Relaxed structures from a DFT study of these cases:
- methoxo(methyl)bis(methylcyclopentadienyl)hafnium adsorbed on a full inhibitor layer of ethanol (bound by EtOH → C2H5O* + ½ H2; 6.7 per nm²) on bare W(110)
- the reaction Hf(MeCp)2Me(OMe) → C14H19HfO* + H* (by C-H scission; Hf(MeCp)2Me(OMe) = methoxo(methyl)bis(methylcyclopentadienyl)hafnium) at a full inhibitor layer of ethanol (bound by EtOH → C2H5O* + ½ H2; 6.7 per nm²) on bare W(110)
- the reaction Hf(MeCp)2Me(OMe) → Hf(MeCp)2(OMe)* + Me* (Hf(MeCp)2Me(OMe) = methoxo(methyl)bis(methylcyclopentadienyl)hafnium) at a full inhibitor layer of ethanol (bound by EtOH → C2H5O* + ½ H2; 6.7 per nm²) on bare W(110)
- the reaction [C2H5O]* + Hf(MeCp)2Me(OMe) → Me* + [C2H5O]Hf(MeCp)2(OMe) (Hf(MeCp)2Me(OMe) = methoxo(methyl)bis(methylcyclopentadienyl)hafnium) at a full inhibitor layer of ethanol (bound by EtOH → C2H5O* + ½ H2; 6.7 per nm²) on bare W(110)
- methoxo(methyl)bis(methylcyclopentadienyl)hafnium adsorbed on a full inhibitor layer of ethanol (bound by EtOH → C2H5O* + ½ H2; 6.7 per nm²), less one molecule per cell, on bare W(110)
- the reaction Hf(MeCp)2Me(OMe) → C14H19HfO* + H* (by C-H scission; Hf(MeCp)2Me(OMe) = methoxo(methyl)bis(methylcyclopentadienyl)hafnium) at a full inhibitor layer of ethanol (bound by EtOH → C2H5O* + ½ H2; 6.7 per nm²), less one molecule per cell, on bare W(110)
- the reaction Hf(MeCp)2Me(OMe) → Hf(MeCp)2(OMe)* + Me* (Hf(MeCp)2Me(OMe) = methoxo(methyl)bis(methylcyclopentadienyl)hafnium) at a full inhibitor layer of ethanol (bound by EtOH → C2H5O* + ½ H2; 6.7 per nm²), less one molecule per cell, on bare W(110)
- the reaction [C2H5O]* + Hf(MeCp)2Me(OMe) → Me* + [C2H5O]Hf(MeCp)2(OMe) (Hf(MeCp)2Me(OMe) = methoxo(methyl)bis(methylcyclopentadienyl)hafnium) at a full inhibitor layer of ethanol (bound by EtOH → C2H5O* + ½ H2; 6.7 per nm²), less one molecule per cell, on bare W(110)

They can include metastable forms and reference structures, such as a clean host or a free molecule. Learned potentials proposed many of the starting structures, and made any amorphous part.

A slab (C32H65HfO10W84), relaxed in r2SCAN+rVV10 with the first 42 atoms held:
192
Lattice="12.9382 0 0 -5.9863 11.47 0 0 0 30" pbc="T T F"
W 3.862 0.273 6
W 11.586 0.819 6
W 6.373 1.365 6
W 1.159 1.912 6
W 8.883 2.458 6
W 3.669 3.004 6
W -1.545 3.55 6
W 6.179 4.096 6
W 0.965 4.643 6
W 8.69 5.189 6
W 3.476 5.735 6
W -1.738 6.281 6
W 5.986 6.827 6
W 0.772 7.374 6
W 8.497 7.92 6
W 3.283 8.466 6
W -1.931 9.012 6
W 5.793 9.558 6
W 0.579 10.104 6
W -4.635 10.651 6
W 3.09 11.197 6
W 0 0 8.235
W 7.724 0.546 8.235
W 2.51 1.092 8.235
W 10.235 1.639 8.235
W 5.021 2.185 8.235
W -0.193 2.731 8.235
W 7.531 3.277 8.235
W 2.317 3.823 8.235
W 10.042 4.37 8.235
W 4.828 4.916 8.235
W -0.386 5.462 8.235
W 7.338 6.008 8.235
W 2.124 6.554 8.235
W -3.09 7.101 8.235
W 4.635 7.647 8.235
W -0.579 8.193 8.235
W 7.145 8.739 8.235
W 1.931 9.285 8.235
W -3.283 9.832 8.235
W 4.441 10.378 8.235
W -0.772 10.924 8.235
W 3.846 0.248 10.497
W 11.581 0.815 10.501
W 6.365 1.357 10.462
W 1.151 1.902 10.493
W 8.885 2.452 10.46
W 3.665 2.991 10.479
W -1.543 3.538 10.488
W 6.177 4.096 10.463
W 0.961 4.625 10.486
W 8.692 5.193 10.478
W 3.49 5.762 10.457
W -1.736 6.274 10.46
W 5.99 6.833 10.467
W 0.763 7.364 10.467
W 8.509 7.925 10.454
W 3.294 8.479 10.479
W -1.936 9.006 10.489
W 5.769 9.538 10.51
W 0.579 10.083 10.451
W -4.648 10.657 10.479
W 3.088 11.186 10.475
W 7.667 0.573 12.535
W 0.026 0.008 12.634
W 5.052 2.154 12.612
W 2.431 3.88 12.606
W 10.002 4.399 12.571
W 4.843 4.84 12.619
W 7.368 6.112 12.616
W 2.123 6.521 12.576
W -0.567 8.113 12.612
W 7.062 8.686 12.614
W 2.462 0.949 12.713
W 10.27 1.659 12.709
W -0.269 2.705 12.743
W 7.457 3.24 12.68
W -0.346 5.476 12.69
W -3.121 7.074 12.689
W 1.894 9.32 12.659
W -3.302 9.772 12.669
W -0.786 10.895 12.693
W 4.278 10.391 12.754
W 4.547 7.608 12.865
H 9.199 3.059 13.709
O 1.716 2.552 14.043
O 6.13 10.087 14.029
O 4.322 0.916 14.139
O 6.567 4.827 14.058
O 0.273 9.252 14.198
O -0.409 4.153 14.329
O 10.083 0.36 14.368
O -3.061 8.473 14.363
O 4.648 7.451 14.793
H 8.093 0.676 14.912
H 10.593 4.399 15.039
H 7.975 8.086 15.039
C 9.058 0.33 15.35
C -1.334 4.144 15.408
C -3.978 8.376 15.448
C 4.649 0.989 15.537
C 1.706 2.634 15.486
C 6.443 4.963 15.491
H 2.857 6.799 15.549
H 0.627 7.68 15.467
C 0.128 8.655 15.506
C 6.061 10.08 15.482
H 5.739 0.901 15.611
H 3.42 3.929 15.626
H 1.874 4.77 15.623
H -0.943 8.479 15.648
H 12.283 0.72 15.733
H 5.402 4.732 15.738
H 6.62 6.012 15.74
H 3.159 8.527 15.676
H 2.918 10.762 15.651
H -5.126 11.287 15.694
H 0.666 2.604 15.805
H -1.399 3.122 15.803
C 3.639 7.544 15.768
H 6.484 9.134 15.818
H 5.005 10.082 15.753
H 2.193 1.736 15.863
H 4.373 1.984 15.899
H 7.213 3 15.855
H -4.067 9.366 15.908
H -1.807 10.388 15.884
C 2.39 3.88 15.986
H 8.426 4.285 15.995
H -0.87 6.131 16.02
H 9.5 6.37 15.983
C 6.783 11.267 16.056
H 9.553 2.235 16.228
C 7.385 4.025 16.195
H 2.865 0.016 16.273
C -2.039 11.365 16.308
C 9.408 1.2 16.537
C -0.921 5.135 16.464
C -3.552 7.344 16.464
H 0.423 10.554 16.501
C 0.691 9.506 16.625
H 1.774 9.434 16.686
H 0.056 4.888 16.883
H -2.604 7.609 16.94
H 10.322 0.847 17.02
H 2.392 3.88 17.08
H 6.788 11.224 17.15
C 4.184 7.337 17.168
H 8.626 7.261 17.246
H 8.597 1.171 17.271
H 7.22 4.069 17.275
H -1.657 5.14 17.27
H 4.578 6.326 17.293
H 4.987 8.045 17.386
H -1.727 11.383 17.355
H 0.283 9.16 17.579
H -0.257 2.672 17.826
H 3.389 7.483 17.905
H -0.495 6.825 18.546
H 1.811 5.46 18.61
H 9.374 3.381 18.738
H 8.921 5.218 18.752
C -0.082 2.466 18.871
C 9.596 4.41 19.017
H 2.077 2.967 19.153
C 0.059 6.557 19.434
C 1.263 5.817 19.469
H 10.862 1.767 19.581
C 1.14 2.63 19.572
O -2.256 4.689 19.664
C 11.901 1.974 19.794
Hf -0.468 4.326 20.466
H -2.415 7.326 20.568
C 1.631 5.652 20.828
C -0.335 6.845 20.763
C 0.94 2.271 20.927
H -1.391 8.689 21.028
C -0.414 1.865 21.053
H 2.503 5.131 21.194
C -1.548 7.615 21.167
C 0.643 6.278 21.621
H 2.869 2.787 21.718
H 12.055 1.54 21.968
C 1.972 2.238 22.008
H 2.273 1.209 22.223
H -1.792 7.45 22.216
C -1.335 4.225 22.549
H 10.758 3.527 22.553
H 0.623 6.312 22.699
H 1.597 2.667 22.939
H -1.728 5.198 22.859
H -0.647 3.894 23.334

A slab (C18H45O9W84), relaxed in r2SCAN+rVV10 with the first 42 atoms held:
156
Lattice="12.9382 0 0 -5.9863 11.47 0 0 0 25" pbc="T T F"
W 3.862 0.273 6
W 11.586 0.819 6
W 6.373 1.365 6
W 1.159 1.912 6
W 8.883 2.458 6
W 3.669 3.004 6
W -1.545 3.55 6
W 6.179 4.096 6
W 0.965 4.643 6
W 8.69 5.189 6
W 3.476 5.735 6
W -1.738 6.281 6
W 5.986 6.827 6
W 0.772 7.374 6
W 8.497 7.92 6
W 3.283 8.466 6
W -1.931 9.012 6
W 5.793 9.558 6
W 0.579 10.104 6
W -4.635 10.651 6
W 3.09 11.197 6
W 0 0 8.235
W 7.724 0.546 8.235
W 2.51 1.092 8.235
W 10.235 1.639 8.235
W 5.021 2.185 8.235
W -0.193 2.731 8.235
W 7.531 3.277 8.235
W 2.317 3.823 8.235
W 10.042 4.37 8.235
W 4.828 4.916 8.235
W -0.386 5.462 8.235
W 7.338 6.008 8.235
W 2.124 6.554 8.235
W -3.09 7.101 8.235
W 4.635 7.647 8.235
W -0.579 8.193 8.235
W 7.145 8.739 8.235
W 1.931 9.285 8.235
W -3.283 9.832 8.235
W 4.441 10.378 8.235
W -0.772 10.924 8.235
W 3.849 0.25 10.496
W 11.582 0.817 10.503
W 6.368 1.36 10.462
W 1.152 1.903 10.496
W 8.886 2.453 10.458
W 3.665 2.992 10.479
W -1.544 3.538 10.489
W 6.178 4.098 10.463
W 0.959 4.624 10.489
W 8.694 5.191 10.478
W 3.488 5.762 10.457
W -1.735 6.275 10.463
W 5.991 6.833 10.467
W 0.762 7.364 10.467
W 8.509 7.923 10.455
W 3.293 8.477 10.477
W -1.936 9.006 10.486
W 5.769 9.539 10.51
W 0.58 10.084 10.453
W -4.646 10.657 10.479
W 3.087 11.187 10.476
W 7.678 0.598 12.542
W 0.035 0.011 12.635
W 5.055 2.165 12.612
W 2.426 3.876 12.609
W 10.001 4.369 12.575
W 4.836 4.84 12.623
W 7.372 6.103 12.619
W 2.123 6.518 12.577
W -0.566 8.117 12.612
W 7.065 8.679 12.613
W 2.464 0.953 12.714
W 10.262 1.678 12.697
W 7.484 3.249 12.659
W -0.344 5.484 12.693
W -3.12 7.076 12.683
W 1.895 9.323 12.655
W -3.3 9.771 12.668
W 4.28 10.381 12.745
W -0.78 10.903 12.679
W -0.283 2.709 12.754
W 4.552 7.615 12.854
O 6.136 10.09 14.025
O 4.327 0.924 14.135
O 1.712 2.553 14.052
O 6.553 4.829 14.06
O 0.288 9.236 14.203
O 10.074 0.366 14.348
O -0.415 4.159 14.344
O -3.056 8.476 14.363
O 4.651 7.442 14.785
H 8.075 0.629 14.896
H 10.571 4.398 15.006
H 7.99 8.07 15.053
C 9.051 0.308 15.33
C -1.372 4.094 15.393
C 4.658 0.972 15.532
C 1.705 2.621 15.496
C 6.461 4.993 15.492
H 2.868 6.737 15.509
H 0.646 7.648 15.455
C -3.96 8.358 15.455
C 0.143 8.622 15.501
C 6.06 10.069 15.475
H 5.748 0.882 15.602
H -0.927 8.439 15.639
H 3.11 8.476 15.629
H 2.938 10.735 15.629
H 12.284 0.707 15.746
H -1.47 3.05 15.71
H 3.401 3.938 15.65
H 1.841 4.755 15.665
H 6.637 6.047 15.716
C 3.62 7.51 15.737
H 5.003 10.073 15.742
H -5.126 11.273 15.696
H 0.667 2.573 15.823
H 5.429 4.758 15.77
H 6.478 9.12 15.806
H -1.803 10.365 15.82
H 2.207 1.725 15.859
H 4.381 1.959 15.915
H 7.216 3.036 15.93
H 8.454 4.295 15.87
H 9.556 6.355 15.926
H -4.048 9.339 15.934
C 2.374 3.869 16.014
C 6.783 11.251 16.06
H 9.49 2.223 16.188
C 7.433 4.077 16.185
H -0.834 6.009 16.187
C -2.027 11.329 16.277
H -3.109 11.455 16.254
C -3.509 7.309 16.442
C 9.377 1.189 16.514
C -0.969 4.987 16.544
H 0.418 10.513 16.514
C 0.696 9.467 16.63
H 1.781 9.409 16.692
H -2.561 7.578 16.911
H 10.302 0.866 16.995
H -0.037 4.648 16.996
H 2.379 3.856 17.109
C 4.144 7.329 17.149
H 8.57 1.142 17.249
H 8.679 7.185 17.228
H 6.789 11.192 17.152
H 7.362 4.2 17.269
H -1.748 4.985 17.31
H 4.591 6.341 17.278
H -1.705 11.312 17.321
H 4.901 8.08 17.387
H 0.286 9.11 17.578
H 3.326 7.428 17.867

A slab (C32H65HfO10W84, net moment 1 μB), relaxed in r2SCAN+rVV10 with the first 42 atoms held:
192
Lattice="12.9382 0 0 -5.9863 11.47 0 0 0 30" pbc="T T F"
W 3.862 0.273 6
W 11.586 0.819 6
W 6.373 1.365 6
W 1.159 1.912 6
W 8.883 2.458 6
W 3.669 3.004 6
W -1.545 3.55 6
W 6.179 4.096 6
W 0.965 4.643 6
W 8.69 5.189 6
W 3.476 5.735 6
W -1.738 6.281 6
W 5.986 6.827 6
W 0.772 7.374 6
W 8.497 7.92 6
W 3.283 8.466 6
W -1.931 9.012 6
W 5.793 9.558 6
W 0.579 10.104 6
W -4.635 10.651 6
W 3.09 11.197 6
W 0 0 8.235
W 7.724 0.546 8.235
W 2.51 1.092 8.235
W 10.235 1.639 8.235
W 5.021 2.185 8.235
W -0.193 2.731 8.235
W 7.531 3.277 8.235
W 2.317 3.823 8.235
W 10.042 4.37 8.235
W 4.828 4.916 8.235
W -0.386 5.462 8.235
W 7.338 6.008 8.235
W 2.124 6.554 8.235
W -3.09 7.101 8.235
W 4.635 7.647 8.235
W -0.579 8.193 8.235
W 7.145 8.739 8.235
W 1.931 9.285 8.235
W -3.283 9.832 8.235
W 4.441 10.378 8.235
W -0.772 10.924 8.235
W 8.503 7.92 10.449
W 3.862 0.273 10.493
W 11.575 0.806 10.488
W 6.361 1.364 10.467
W 1.157 1.917 10.477
W 8.885 2.455 10.45
W 3.666 3.01 10.496
W -1.545 3.547 10.483
W 6.172 4.087 10.465
W 0.965 4.639 10.482
W 8.7 5.192 10.466
W 3.483 5.752 10.468
W -1.728 6.283 10.465
W 5.99 6.831 10.472
W 0.766 7.367 10.478
W 3.294 8.474 10.488
W -1.93 9.008 10.476
W 5.767 9.523 10.528
W 0.575 10.077 10.461
W -4.647 10.648 10.466
W 3.088 11.176 10.474
W 7.7 0.528 12.51
W 0.036 0.068 12.61
W 10 4.417 12.572
W 4.855 4.851 12.623
W 7.363 6.052 12.586
W 2.14 6.494 12.569
W -0.579 8.132 12.646
W -3.262 9.883 12.606
W 2.396 1.038 12.661
W 10.235 1.652 12.71
W 5.092 2.111 12.706
W -0.299 2.715 12.656
W 7.464 3.228 12.664
W 2.444 3.837 12.679
W -0.337 5.465 12.717
W -3.114 7.09 12.66
W 7.148 8.644 12.653
W 1.903 9.314 12.692
W -0.835 10.911 12.704
W 4.299 10.393 12.751
W 4.6 7.615 12.87
H 9.184 3.09 13.697
O 6.229 10.104 13.982
O 6.636 4.798 14.077
O 2.622 2.428 14.228
O -3.863 8.618 14.179
O 4.967 0.773 14.345
O -0.24 4.061 14.331
O 0.431 9.02 14.309
O 10.196 0.347 14.389
O 4.72 7.433 14.795
H 8.271 0.023 15.05
H 10.792 3.91 15.137
H 6.579 1.488 15.406
H 0.956 2.17 15.389
H 1.041 7.369 15.377
C 6.23 9.96 15.428
C 9.268 0.249 15.46
C 5.807 0.717 15.5
C 2.029 2.341 15.522
C -1.096 3.944 15.468
C 6.893 5.161 15.451
C 0.375 8.23 15.505
C -3.402 8.873 15.517
H -2.326 9.073 15.459
H 0.32 11.217 15.496
H 7.978 5.107 15.591
H 6.564 6.197 15.568
H 3.04 6.638 15.64
H -0.64 7.831 15.587
H 8.895 2.349 15.715
H 1.986 4.469 15.725
H 3.158 8.4 15.687
H 6.824 9.072 15.654
H 5.203 9.746 15.719
C 3.738 7.474 15.8
H -5.169 11.413 15.76
H 12.115 0.575 15.914
H -0.888 2.977 15.942
H -1.2 6.018 15.938
H -3.885 9.787 15.873
H 2.452 1.461 16.014
H -3.272 6.784 16.009
H 5.089 4.248 16.103
H 3.564 10.851 16.071
C 6.765 11.184 16.118
C 9.232 1.497 16.309
H 6.518 3.221 16.305
C 2.281 3.598 16.315
C 6.145 4.242 16.376
C -0.907 5.091 16.431
C -3.692 7.702 16.427
H 3.331 3.702 16.588
H 8.173 7.554 16.561
H 10.215 1.735 16.722
H 1.646 9.563 16.651
H 4.236 0.112 16.844
C 5.003 0.887 16.767
H 4.517 1.862 16.796
H 0.129 5.186 16.759
C 0.705 9.018 16.755
H -0.083 9.731 17
H 8.54 1.36 17.146
H 1.693 3.576 17.233
C 4.345 7.382 17.188
H 6.806 11.011 17.198
H -1.549 4.943 17.302
H 4.864 6.433 17.325
H 8.678 3.865 17.376
H 6.251 4.571 17.412
H -3.242 7.878 17.409
H 5.056 8.192 17.369
H 5.663 0.808 17.636
H 0.804 8.326 17.595
H 3.555 7.45 17.941
H -0.144 2.499 18.027
C 9.051 4.315 18.287
H 8.842 5.356 18.527
H 10.865 0.839 18.876
C -0.271 2.142 19.039
O 9.9 3.627 19.016
H 1.818 4.029 19.347
H -2.07 6.379 19.344
C 11.662 1.244 19.482
H 2.664 2.592 19.895
H 0.402 5.621 20.017
C 0.55 2.478 20.147
C 1.824 3.257 20.116
C -1.777 5.962 20.298
Hf -1.792 3.445 20.54
C -0.474 5.536 20.64
H 8.251 5.317 20.81
C 11.841 1.042 20.865
H 2.029 3.733 21.076
H 8.62 7.012 21.115
C 0.017 1.81 21.277
H 9.115 1.723 21.429
C -2.642 5.708 21.387
C 8.83 5.993 21.446
H 11.225 0.429 21.503
C 9.579 2.588 21.916
C -0.521 5.026 21.964
H 8.783 3.313 22.111
H 0.412 1.868 22.282
C -1.856 5.125 22.414
H 0.313 4.641 22.529
H 8.457 5.885 22.464
H 9.948 2.248 22.889
H -2.229 4.807 23.375

A slab (C32H65HfO10W84), relaxed in r2SCAN+rVV10 with the first 42 atoms held:
192
Lattice="12.9382 0 0 -5.9863 11.47 0 0 0 30" pbc="T T F"
W 3.862 0.273 6
W 11.586 0.819 6
W 6.373 1.365 6
W 1.159 1.912 6
W 8.883 2.458 6
W 3.669 3.004 6
W -1.545 3.55 6
W 6.179 4.096 6
W 0.965 4.643 6
W 8.69 5.189 6
W 3.476 5.735 6
W -1.738 6.281 6
W 5.986 6.827 6
W 0.772 7.374 6
W 8.497 7.92 6
W 3.283 8.466 6
W -1.931 9.012 6
W 5.793 9.558 6
W 0.579 10.104 6
W -4.635 10.651 6
W 3.09 11.197 6
W 0 0 8.235
W 7.724 0.546 8.235
W 2.51 1.092 8.235
W 10.235 1.639 8.235
W 5.021 2.185 8.235
W -0.193 2.731 8.235
W 7.531 3.277 8.235
W 2.317 3.823 8.235
W 10.042 4.37 8.235
W 4.828 4.916 8.235
W -0.386 5.462 8.235
W 7.338 6.008 8.235
W 2.124 6.554 8.235
W -3.09 7.101 8.235
W 4.635 7.647 8.235
W -0.579 8.193 8.235
W 7.145 8.739 8.235
W 1.931 9.285 8.235
W -3.283 9.832 8.235
W 4.441 10.378 8.235
W -0.772 10.924 8.235
W 6.184 4.099 10.45
W 3.868 0.272 10.503
W 11.578 0.809 10.492
W 6.374 1.374 10.463
W 1.168 1.916 10.474
W 8.897 2.476 10.459
W 3.681 3.024 10.519
W -1.548 3.551 10.486
W 0.948 4.636 10.474
W 8.702 5.198 10.482
W 3.462 5.73 10.453
W -1.738 6.285 10.487
W 5.978 6.815 10.455
W 0.752 7.367 10.486
W 8.512 7.924 10.464
W 3.286 8.472 10.466
W -1.933 9.013 10.497
W 5.79 9.547 10.488
W 0.572 10.082 10.47
W -4.633 10.657 10.469
W 3.097 11.179 10.47
W 7.743 0.525 12.514
W 0.079 0.069 12.629
W -0.3 2.702 12.648
W 7.543 3.222 12.648
W 7.289 6.091 12.564
W 2.122 6.466 12.571
W 4.553 7.592 12.589
W 7.065 8.716 12.597
W 2.416 1.035 12.668
W 10.262 1.613 12.677
W 5.156 2.214 12.687
W 2.372 3.826 12.662
W 9.978 4.443 12.67
W -0.387 5.447 12.7
W -3.113 7.14 12.702
W -0.522 8.14 12.687
W 1.938 9.327 12.691
W -3.23 9.868 12.673
W -0.802 10.958 12.681
W 4.83 4.901 12.764
W 4.36 10.345 12.778
O 6.268 10.121 13.996
O 2.645 2.447 14.228
O 5.106 0.896 14.318
O -0.144 4.004 14.299
O 8.613 3.951 14.328
O -3.324 8.487 14.343
O 10.218 0.309 14.363
O 0.827 8.69 14.364
H 7.616 5.744 14.776
C 4.526 4.543 14.916
H 1.368 6.79 15.006
H 6.984 1.287 15.07
H 2.401 11.311 15.192
H 4.861 3.589 15.328
H -1.964 3.827 15.261
H 3.531 4.754 15.321
C 8.032 4.827 15.276
H 5.195 5.327 15.296
C 1.455 7.848 15.343
H -1.641 9.257 15.264
C 5.969 1.072 15.44
H 1.014 1.964 15.357
H 2.516 8.111 15.36
C 6.371 9.805 15.415
C 9.393 0.145 15.516
C 2.009 2.391 15.508
C -0.895 3.845 15.503
C -2.465 8.568 15.485
H 7.124 9.015 15.507
H -2.031 7.576 15.643
H 9.015 2.246 15.726
H 7.18 4.31 15.731
H 5.407 9.386 15.71
H 9.874 5.766 15.8
H 0.259 10.452 15.751
H -0.651 2.866 15.93
H 1.896 3.416 15.872
H -5.21 11.384 15.877
H 3.034 0.587 16.031
H 5.642 1.966 15.983
H -0.809 5.916 16.003
H 12.013 0.342 16.094
H 3.81 10.777 16.099
C 6.759 11.016 16.215
C 9.352 1.41 16.342
C 9.035 5.285 16.305
C -0.035 11.329 16.33
H 3.843 6.838 16.43
C 2.802 1.555 16.48
C -0.552 4.958 16.459
H -3.629 10.019 16.571
H 10.339 1.652 16.742
H 0.517 4.971 16.681
H -0.207 7.833 16.74
C 0.869 8 16.73
C -3.229 9.015 16.708
H -1.028 11.158 16.749
H 3.739 2.041 16.752
H 6.432 6.353 16.775
H 9.408 4.441 16.889
H -4.061 8.34 16.917
H 8.584 6.011 16.984
H 1.064 8.996 17.125
H 8.664 1.291 17.184
C 4.478 7.318 17.159
H 0.667 11.457 17.157
H 6.834 10.74 17.271
H 2.217 1.394 17.39
H 5.712 3.929 17.431
H -1.102 4.856 17.398
C 5.843 7.043 17.355
H 1.341 7.269 17.392
H -2.565 9.027 17.577
C 4.086 8.281 18.127
H 3.089 8.67 18.268
C 6.295 7.828 18.45
C 5.704 4.05 18.504
H 1.361 4.217 18.69
H 7.592 5.161 18.926
O 2.732 5.718 18.934
H 7.297 7.844 18.857
C 5.214 8.618 18.908
H 3.802 3.055 19.087
H 0.144 6.351 19.171
C 6.685 4.704 19.291
C 4.696 3.585 19.383
Hf 4.613 6.124 19.358
C 1.721 4.907 19.469
H 5.267 10.637 19.605
C 0.57 5.755 19.98
C 5.25 9.621 20.01
H 2.101 4.284 20.291
H -0.219 5.125 20.399
C 6.261 4.665 20.635
H 6.138 9.496 20.631
C 5.027 3.962 20.702
H 4.371 9.531 20.651
H 0.925 6.435 20.757
O 4.349 6.907 21.124
H 6.788 5.09 21.477
H 3.566 2.824 21.775
C 4.241 3.664 21.94
H 3.637 4.516 22.263
C 4.687 7.1 22.455
H 5.257 8.028 22.589
H 4.905 3.404 22.766
H 5.297 6.275 22.849
H 3.784 7.172 23.072

A slab (C17H43O8W84), relaxed in r2SCAN+rVV10 with the first 42 atoms held:
152
Lattice="12.9382 0 0 -5.9863 11.47 0 0 0 30" pbc="T T F"
W 3.862 0.273 6
W 11.586 0.819 6
W 6.373 1.365 6
W 1.159 1.912 6
W 8.883 2.458 6
W 3.669 3.004 6
W -1.545 3.55 6
W 6.179 4.096 6
W 0.965 4.643 6
W 8.69 5.189 6
W 3.476 5.735 6
W -1.738 6.281 6
W 5.986 6.827 6
W 0.772 7.374 6
W 8.497 7.92 6
W 3.283 8.466 6
W -1.931 9.012 6
W 5.793 9.558 6
W 0.579 10.104 6
W -4.635 10.651 6
W 3.09 11.197 6
W 0 0 8.235
W 7.724 0.546 8.235
W 2.51 1.092 8.235
W 10.235 1.639 8.235
W 5.021 2.185 8.235
W -0.193 2.731 8.235
W 7.531 3.277 8.235
W 2.317 3.823 8.235
W 10.042 4.37 8.235
W 4.828 4.916 8.235
W -0.386 5.462 8.235
W 7.338 6.008 8.235
W 2.124 6.554 8.235
W -3.09 7.101 8.235
W 4.635 7.647 8.235
W -0.579 8.193 8.235
W 7.145 8.739 8.235
W 1.931 9.285 8.235
W -3.283 9.832 8.235
W 4.441 10.378 8.235
W -0.772 10.924 8.235
W 6.189 4.09 10.437
W 3.868 0.263 10.503
W 11.574 0.814 10.492
W 6.373 1.366 10.456
W 1.161 1.91 10.472
W 8.897 2.478 10.46
W 3.669 3.003 10.488
W -1.551 3.555 10.493
W 0.95 4.641 10.474
W 8.705 5.204 10.486
W 3.464 5.728 10.455
W -1.733 6.286 10.491
W 5.983 6.824 10.457
W 0.758 7.367 10.495
W 8.512 7.927 10.462
W 3.285 8.465 10.48
W -1.93 9.012 10.496
W 5.782 9.547 10.49
W 0.574 10.079 10.473
W -4.635 10.659 10.474
W 3.094 11.178 10.474
W 7.731 0.542 12.512
W 0.069 0.074 12.632
W 5.124 2.239 12.649
W 7.522 3.229 12.645
W 2.362 3.767 12.648
W 4.821 4.878 12.609
W 7.314 6.112 12.572
W 2.165 6.419 12.614
W 7.059 8.707 12.599
W 2.411 1.036 12.688
W 10.254 1.621 12.674
W -0.308 2.707 12.661
W 9.966 4.447 12.67
W -0.351 5.45 12.712
W -3.107 7.147 12.7
W 4.578 7.619 12.657
W -0.514 8.147 12.687
W 1.918 9.325 12.695
W -3.237 9.87 12.67
W -0.806 10.961 12.689
W 4.348 10.334 12.771
O 6.262 10.131 14.005
O 5.038 0.935 14.284
O 2.594 2.464 14.268
O -0.222 4.042 14.319
O 8.513 4.019 14.325
C 3.936 6.273 14.349
O -3.349 8.495 14.342
O 10.175 0.313 14.35
O 0.732 8.8 14.395
H 4.486 5.327 14.655
H 7.553 5.864 14.722
H 2.926 6.118 14.78
H 4.418 7.091 14.934
H 6.843 1.497 15.108
H 2.29 11.444 15.093
H 10.856 3.958 15.223
C 7.879 4.91 15.228
H 1.058 6.932 15.199
H -1.692 9.319 15.26
C 5.825 1.234 15.437
H 0.914 2.069 15.368
C 1.269 7.982 15.447
H 2.355 8.122 15.448
C 6.329 9.851 15.427
C 9.291 0.196 15.462
C 1.921 2.468 15.527
C -1.02 3.913 15.495
C -2.498 8.61 15.486
H 6.965 4.429 15.593
H 7.076 9.062 15.558
H 9.037 2.312 15.691
H -2.037 7.632 15.657
H 5.351 9.45 15.708
H 0.21 10.651 15.824
H 5.403 2.132 15.899
H -0.845 2.917 15.915
H 1.83 3.508 15.853
H -5.265 11.441 15.877
H 11.955 0.404 16.036
H 9.654 5.863 15.965
H 3.615 10.79 16.046
H 2.891 0.656 16.119
H -0.842 5.974 16.054
C 6.698 11.083 16.205
C 9.304 1.45 16.305
C 5.842 0.055 16.371
C 8.794 5.317 16.357
C 2.663 1.636 16.543
C -0.664 4.99 16.492
H -3.728 10.034 16.527
H 10.29 1.623 16.742
C -3.279 9.056 16.699
H 3.6 2.106 16.841
H 0.388 4.932 16.777
C 0.735 8.301 16.829
H -1.14 11.308 16.764
H 9.15 4.439 16.898
H -4.072 8.345 16.938
H -0.353 8.277 16.869
H 8.583 1.361 17.122
H 8.256 5.962 17.056
H 6.512 0.238 17.214
H 1.075 9.272 17.185
H 6.749 10.849 17.272
H 2.046 1.5 17.435
H -1.273 4.894 17.393
H 1.111 7.54 17.519
H -2.616 9.134 17.565
